Relaxed structures from a DFT study of MoH2(cyclo[CCHCHCHCH])Cp adsorbed on Mo/N-terminated β-Mo2N(001)

They can include metastable forms and reference structures, such as a clean host or a free molecule. Learned potentials proposed many of the starting structures, and made any amorphous part.

A slab (C10H11Mo109N54), relaxed in rev-vdW-DF2 with the first 108 atoms held:
184
Lattice="12.7318 0 0 0 12.7318 0 0 0 27.5" pbc="T T F"
Mo 2.132 0 6
Mo 6.376 0 6
Mo 10.62 0 6
Mo 2.132 4.244 6
Mo 6.376 4.244 6
Mo 10.62 4.244 6
Mo 2.132 8.488 6
Mo 6.376 8.488 6
Mo 10.62 8.488 6
N 0.01 0 6.094
N 4.254 0 6.094
N 8.498 0 6.094
N 0.01 4.244 6.094
N 4.254 4.244 6.094
N 8.498 4.244 6.094
N 0.01 8.488 6.094
N 4.254 8.488 6.094
N 8.498 8.488 6.094
Mo 0.01 2.122 6.189
Mo 4.254 2.122 6.189
Mo 8.498 2.122 6.189
Mo 0.01 6.366 6.189
Mo 4.254 6.366 6.189
Mo 8.498 6.366 6.189
Mo 0.01 10.61 6.189
Mo 4.254 10.61 6.189
Mo 8.498 10.61 6.189
Mo 2.132 2.122 7.997
Mo 6.376 2.122 7.997
Mo 10.62 2.122 7.997
Mo 2.132 6.366 7.997
Mo 6.376 6.366 7.997
Mo 10.62 6.366 7.997
Mo 2.132 10.61 7.997
Mo 6.376 10.61 7.997
Mo 10.62 10.61 7.997
N 2.132 0 8.091
N 6.376 0 8.091
N 10.62 0 8.091
N 2.132 4.244 8.091
N 6.376 4.244 8.091
N 10.62 4.244 8.091
N 2.132 8.488 8.091
N 6.376 8.488 8.091
N 10.62 8.488 8.091
Mo 0.01 0 8.185
Mo 4.254 0 8.185
Mo 8.498 0 8.185
Mo 0.01 4.244 8.185
Mo 4.254 4.244 8.185
Mo 8.498 4.244 8.185
Mo 0.01 8.488 8.185
Mo 4.254 8.488 8.185
Mo 8.498 8.488 8.185
Mo 0.01 2.122 9.993
Mo 4.254 2.122 9.993
Mo 8.498 2.122 9.993
Mo 0.01 6.366 9.993
Mo 4.254 6.366 9.993
Mo 8.498 6.366 9.993
Mo 0.01 10.61 9.993
Mo 4.254 10.61 9.993
Mo 8.498 10.61 9.993
N 2.132 2.122 10.088
N 6.376 2.122 10.088
N 10.62 2.122 10.088
N 2.132 6.366 10.088
N 6.376 6.366 10.088
N 10.62 6.366 10.088
N 2.132 10.61 10.088
N 6.376 10.61 10.088
N 10.62 10.61 10.088
Mo 2.132 0 10.182
Mo 6.376 0 10.182
Mo 10.62 0 10.182
Mo 2.132 4.244 10.182
Mo 6.376 4.244 10.182
Mo 10.62 4.244 10.182
Mo 2.132 8.488 10.182
Mo 6.376 8.488 10.182
Mo 10.62 8.488 10.182
Mo 0.01 0 11.99
Mo 4.254 0 11.99
Mo 8.498 0 11.99
Mo 0.01 4.244 11.99
Mo 4.254 4.244 11.99
Mo 8.498 4.244 11.99
Mo 0.01 8.488 11.99
Mo 4.254 8.488 11.99
Mo 8.498 8.488 11.99
N 0.01 2.122 12.084
N 4.254 2.122 12.084
N 8.498 2.122 12.084
N 0.01 6.366 12.084
N 4.254 6.366 12.084
N 8.498 6.366 12.084
N 0.01 10.61 12.084
N 4.254 10.61 12.084
N 8.498 10.61 12.084
Mo 2.132 2.122 12.178
Mo 6.376 2.122 12.178
Mo 10.62 2.122 12.178
Mo 2.132 6.366 12.178
Mo 6.376 6.366 12.178
Mo 10.62 6.366 12.178
Mo 2.132 10.61 12.178
Mo 6.376 10.61 12.178
Mo 10.62 10.61 12.178
N 0.005 0.002 14.047
N 8.487 4.248 14.025
Mo 10.607 4.251 14.009
N 8.487 12.73 14.043
Mo 10.605 12.694 14.01
N 4.25 0.007 14.068
N 4.248 4.238 14.071
N 12.729 4.249 14.068
N 0.009 8.488 14.051
Mo 2.134 8.496 14.145
N 4.254 8.49 14.056
Mo 6.373 8.486 14.144
N 8.496 8.486 14.051
Mo 10.62 8.477 14.141
Mo 2.109 0.014 14.188
Mo 6.4 0.022 14.183
Mo 0.112 2.141 14.212
Mo 4.26 2.127 14.249
Mo 8.429 2.119 14.247
Mo 2.104 4.229 14.192
Mo 6.41 4.217 14.181
Mo 0.001 6.355 14.254
Mo 4.256 6.368 14.261
Mo 8.515 6.36 14.261
Mo 4.249 10.618 14.263
Mo 8.505 10.609 14.261
Mo 12.728 10.616 14.254
Mo 10.616 6.345 15.942
Mo 10.608 10.595 15.943
Mo 2.082 2.121 16.029
Mo 10.644 2.139 16.035
Mo 2.131 6.394 15.965
Mo 6.369 6.382 15.967
Mo -0.001 8.487 16.04
Mo 8.519 8.484 16.039
Mo 2.117 10.61 15.979
Mo 6.366 10.599 15.971
Mo 0.017 0.093 16.068
Mo 8.494 0.093 16.131
Mo 6.407 2.119 16.06
Mo 8.481 4.154 16.11
Mo 4.297 4.291 16.059
N 10.662 4.287 16.068
Mo 4.258 8.499 16.054
N 10.62 12.643 16.07
Mo 4.253 12.715 16.06
Mo 0.148 4.137 16.158
N 2.251 4.294 16.343
N 6.385 4.276 16.338
N 2.128 8.502 16.308
N 6.384 8.489 16.308
N 10.623 8.464 16.316
N 2.152 12.719 16.346
N 6.355 12.7 16.334
C 12.093 1.603 17.792
H 9.152 0.309 17.923
C 0.536 2.509 17.902
H 8.878 3.918 17.918
Mo 8.694 2.067 18.074
H 12.18 0.536 18.161
H 1.538 2.117 18.216
C 10.874 2.373 18.238
H 5.517 2.092 18.413
C 0.068 3.74 18.516
C 11.409 3.628 18.694
C 6.477 2.05 18.943
H 0.706 4.516 18.941
H 10.787 4.435 19.083
H 6.878 12.584 19.083
C 7.165 0.867 19.343
H 6.906 4.206 19.354
C 7.169 3.163 19.503
C 8.277 1.25 20.169
C 8.274 2.675 20.265
H 8.982 0.575 20.645
H 8.988 3.282 20.814

A slab (C10H11Mo109N54), relaxed in rev-vdW-DF2 with the first 108 atoms held:
184
Lattice="12.7318 0 0 0 12.7318 0 0 0 27.5" pbc="T T F"
Mo 2.132 0 6
Mo 6.376 0 6
Mo 10.62 0 6
Mo 2.132 4.244 6
Mo 6.376 4.244 6
Mo 10.62 4.244 6
Mo 2.132 8.488 6
Mo 6.376 8.488 6
Mo 10.62 8.488 6
N 0.01 0 6.094
N 4.254 0 6.094
N 8.498 0 6.094
N 0.01 4.244 6.094
N 4.254 4.244 6.094
N 8.498 4.244 6.094
N 0.01 8.488 6.094
N 4.254 8.488 6.094
N 8.498 8.488 6.094
Mo 0.01 2.122 6.189
Mo 4.254 2.122 6.189
Mo 8.498 2.122 6.189
Mo 0.01 6.366 6.189
Mo 4.254 6.366 6.189
Mo 8.498 6.366 6.189
Mo 0.01 10.61 6.189
Mo 4.254 10.61 6.189
Mo 8.498 10.61 6.189
Mo 2.132 2.122 7.997
Mo 6.376 2.122 7.997
Mo 10.62 2.122 7.997
Mo 2.132 6.366 7.997
Mo 6.376 6.366 7.997
Mo 10.62 6.366 7.997
Mo 2.132 10.61 7.997
Mo 6.376 10.61 7.997
Mo 10.62 10.61 7.997
N 2.132 0 8.091
N 6.376 0 8.091
N 10.62 0 8.091
N 2.132 4.244 8.091
N 6.376 4.244 8.091
N 10.62 4.244 8.091
N 2.132 8.488 8.091
N 6.376 8.488 8.091
N 10.62 8.488 8.091
Mo 0.01 0 8.185
Mo 4.254 0 8.185
Mo 8.498 0 8.185
Mo 0.01 4.244 8.185
Mo 4.254 4.244 8.185
Mo 8.498 4.244 8.185
Mo 0.01 8.488 8.185
Mo 4.254 8.488 8.185
Mo 8.498 8.488 8.185
Mo 0.01 2.122 9.993
Mo 4.254 2.122 9.993
Mo 8.498 2.122 9.993
Mo 0.01 6.366 9.993
Mo 4.254 6.366 9.993
Mo 8.498 6.366 9.993
Mo 0.01 10.61 9.993
Mo 4.254 10.61 9.993
Mo 8.498 10.61 9.993
N 2.132 2.122 10.088
N 6.376 2.122 10.088
N 10.62 2.122 10.088
N 2.132 6.366 10.088
N 6.376 6.366 10.088
N 10.62 6.366 10.088
N 2.132 10.61 10.088
N 6.376 10.61 10.088
N 10.62 10.61 10.088
Mo 2.132 0 10.182
Mo 6.376 0 10.182
Mo 10.62 0 10.182
Mo 2.132 4.244 10.182
Mo 6.376 4.244 10.182
Mo 10.62 4.244 10.182
Mo 2.132 8.488 10.182
Mo 6.376 8.488 10.182
Mo 10.62 8.488 10.182
Mo 0.01 0 11.99
Mo 4.254 0 11.99
Mo 8.498 0 11.99
Mo 0.01 4.244 11.99
Mo 4.254 4.244 11.99
Mo 8.498 4.244 11.99
Mo 0.01 8.488 11.99
Mo 4.254 8.488 11.99
Mo 8.498 8.488 11.99
N 0.01 2.122 12.084
N 4.254 2.122 12.084
N 8.498 2.122 12.084
N 0.01 6.366 12.084
N 4.254 6.366 12.084
N 8.498 6.366 12.084
N 0.01 10.61 12.084
N 4.254 10.61 12.084
N 8.498 10.61 12.084
Mo 2.132 2.122 12.178
Mo 6.376 2.122 12.178
Mo 10.62 2.122 12.178
Mo 2.132 6.366 12.178
Mo 6.376 6.366 12.178
Mo 10.62 6.366 12.178
Mo 2.132 10.61 12.178
Mo 6.376 10.61 12.178
Mo 10.62 10.61 12.178
Mo 2.132 8.527 13.84
Mo 2.131 4.232 14.03
N 4.251 4.232 14.04
N 0.017 4.231 14.059
N 8.496 4.245 14.074
N 0.017 8.477 14.056
N 4.25 8.477 14.053
N 8.499 8.484 14.089
N 0.018 12.719 14.065
N 4.248 12.722 14.065
N 8.498 12.73 14.06
Mo 6.344 4.242 14.181
Mo 10.64 4.24 14.173
Mo 6.34 8.469 14.201
Mo 10.656 8.468 14.203
Mo 2.133 12.691 14.184
Mo 6.373 12.721 14.154
Mo 10.622 12.719 14.154
Mo 0.007 2.124 14.269
Mo 4.255 2.127 14.275
Mo 8.497 2.124 14.261
Mo 4.295 6.355 14.265
Mo 8.498 6.37 14.275
Mo 12.704 6.357 14.264
Mo 0.022 10.599 14.269
Mo 4.247 10.601 14.268
Mo 8.497 10.61 14.262
N 2.129 8.444 15.824
Mo 2.142 2.071 15.96
Mo 6.385 2.109 15.978
Mo 10.617 2.105 15.974
Mo 2.137 6.384 15.952
Mo 6.416 6.363 15.985
Mo 10.59 6.364 15.983
Mo 2.141 10.529 15.987
Mo 6.394 10.61 15.979
Mo 10.606 10.608 15.979
Mo 0.018 0.006 16.056
Mo 4.24 0.008 16.056
Mo 8.498 0.009 16.058
N 2.133 4.11 16.12
Mo 8.497 4.227 16.064
Mo 4.283 4.293 16.106
Mo 12.686 4.305 16.117
Mo 4.269 8.497 16.093
Mo 8.496 8.523 16.079
Mo 12.721 8.506 16.098
N 6.371 12.724 16.319
N 10.622 12.721 16.322
N 6.402 4.234 16.352
N 10.581 4.225 16.354
N 6.396 8.481 16.383
N 10.594 8.477 16.387
N 2.129 12.663 16.366
H 0.263 5.185 17.805
H 3.857 4.886 17.896
C 2.103 6.849 18.134
Mo 1.999 4.695 18.16
C 3.301 7.702 18.193
C 0.978 7.795 18.224
C 1.465 9.146 18.321
C 2.922 9.093 18.299
H 4.27 7.315 18.522
H 12.716 7.487 18.569
H 3.549 9.87 18.737
H 0.903 9.974 18.753
H 2.282 1.678 19.002
H 12.59 2.861 19.251
C 2.084 2.665 19.418
C 0.811 3.292 19.546
H 4.132 3.385 19.946
C 3.059 3.556 19.943
C 1.003 4.571 20.187
C 2.404 4.724 20.432
H 0.221 5.266 20.478
H 2.884 5.576 20.905
